Relaxed surfaces of SiS5Y2Sc4 (Cmmm)

Miller indices refer to the conventional cell with roughly a = 5.4 Å, b = 16.1 Å, c = 5.4 Å. A slab's termination, or an adsorbate's site, needn't be the most stable one. Unless it was free, the lattice is the bulk crystal's, which may come from another functional.

A (001) slab (10 S, 8 Sc, 2 Si and 4 Y atoms), relaxed in r2SCAN with the first 12 atoms held:
24
Lattice="5.411 0 0 -2.7055 8.0331 0 0 0 23.4044" pbc="T T F"
Y 0 0 10.351
S 2.706 0 10.351
Sc 2.706 2.655 10.351
S 0 2.779 10.351
S 2.706 5.254 10.351
Sc 0 5.378 10.351
Si 0 0 13.053
Y 2.706 0 13.053
Sc 0 2.635 13.053
S 2.706 2.769 13.053
S 0 5.264 13.053
Sc 2.706 5.398 13.053
Si 0 0 7.338
Y 2.706 0 7.68
S 2.706 2.78 7.697
S 0 5.253 7.697
Sc 0 2.627 7.859
Sc 2.706 5.406 7.859
Sc 2.706 2.664 15.505
Sc 0 5.369 15.505
Y 0 0 15.721
S 0 2.78 15.817
S 2.706 5.253 15.817
S 2.706 0 15.996

A (010) slab (10 S, 8 Sc, 2 Si and 4 Y atoms), relaxed in r2SCAN:
24
Lattice="5.411 0 0 0 5.4029 0 0 0 28.8914" pbc="T T F"
S 2.706 0 7.56
S 0 2.701 7.559
Sc 0 0 7.891
Sc 2.706 2.701 7.963
Si 0 0 10.447
Y 2.706 0 10.405
Y 0 2.701 10.408
S 2.706 2.701 10.479
Sc 0 0 13.07
Sc 2.706 2.701 13.069
S 2.706 0 13.192
S 0 2.701 13.215
S 0 0 15.7
S 2.706 2.701 15.676
Sc 2.706 0 15.821
Sc 0 2.701 15.822
Si 2.706 0 18.445
S 0 2.701 18.412
Y 0 0 18.486
Y 2.706 2.701 18.483
Sc 0 2.701 20.928
Sc 2.706 0 21.001
S 0 0 21.332
S 2.706 2.701 21.332
